Relaxed crystal structures

Mg3HgS4 (P-43m), relaxed in r2SCAN:
{"group": "P-43m", "cell": {"a": 5.724}, "sites": [["Mg", "3c", 0, 0.5, 0.5], ["Hg", "1a", 0, 0, 0], ["S", "4e", 0.2587, 0.2587, 0.2587]]}

Hg3SeS2 (C2), relaxed in r2SCAN:
{"group": "C2", "cell": {"a": 7.495, "b": 4.323, "c": 9.724, "beta": 90.33}, "sites": [["Hg", "2a", 0, 0.28, 0], ["Hg", "4c", 0.3673, 0.3957, 0.6718], ["Se", "2b", 0, 0.5359, 0.5], ["S", "4c", 0.2348, 0.2646, 0.164]]}

Hg4SeS3 (Pmn21), relaxed in r2SCAN:
{"group": "Pmn2_1", "cell": {"a": 8.473, "b": 7.339, "c": 6.92}, "sites": [["Hg", "2a", 0, 0.1615, 0], ["Hg", "2a", 0, 0.8214, 0.4846], ["Hg", "4b", 0.2441, 0.6627, 0.9819], ["Se", "2a", 0, 0.1649, 0.612], ["S", "2a", 0, 0.829, 0.1119], ["S", "4b", 0.2487, 0.3342, 0.1102]]}

HgCd2S3 (Cc), relaxed in r2SCAN:
{"group": "Cc", "cell": {"a": 7.218, "b": 12.5, "c": 7.223, "beta": 109.52}, "sites": [["Hg", "4a", 0, 0.0839, 0], ["Cd", "4a", 0.0002, 0.2501, 0.4998], ["Cd", "4a", 0.4988, 0.083, 0.4997], ["S", "4a", 0.3731, 0.4157, 0.1229], ["S", "4a", 0.374, 0.2484, 0.6262], ["S", "4a", 0.3775, 0.0835, 0.1261]]}

Hg3BeS4 (I-42m), relaxed in r2SCAN:
{"group": "I-42m", "cell": {"a": 5.661, "c": 11.19}, "sites": [["Hg", "2a", 0, 0, 0], ["Hg", "4d", 0, 0.5, 0.25], ["Be", "2b", 0, 0, 0.5], ["S", "8i", 0.2164, 0.2164, 0.39]]}

Hg4SeS3 (P3121), relaxed in r2SCAN:
{"group": "P3_121", "cell": {"a": 8.625, "c": 9.714}, "sites": [["Hg", "3a", 0.3711, 0, "1/3"], ["Hg", "3a", 0.8715, 0, "1/3"], ["Hg", "6c", 0.3739, 0.5066, 0.3295], ["S", "3b", 0.2338, 0, "5/6"], ["Se", "3b", 0.7408, 0, "5/6"], ["S", "6c", 0.2373, 0.4984, 0.8298]]}
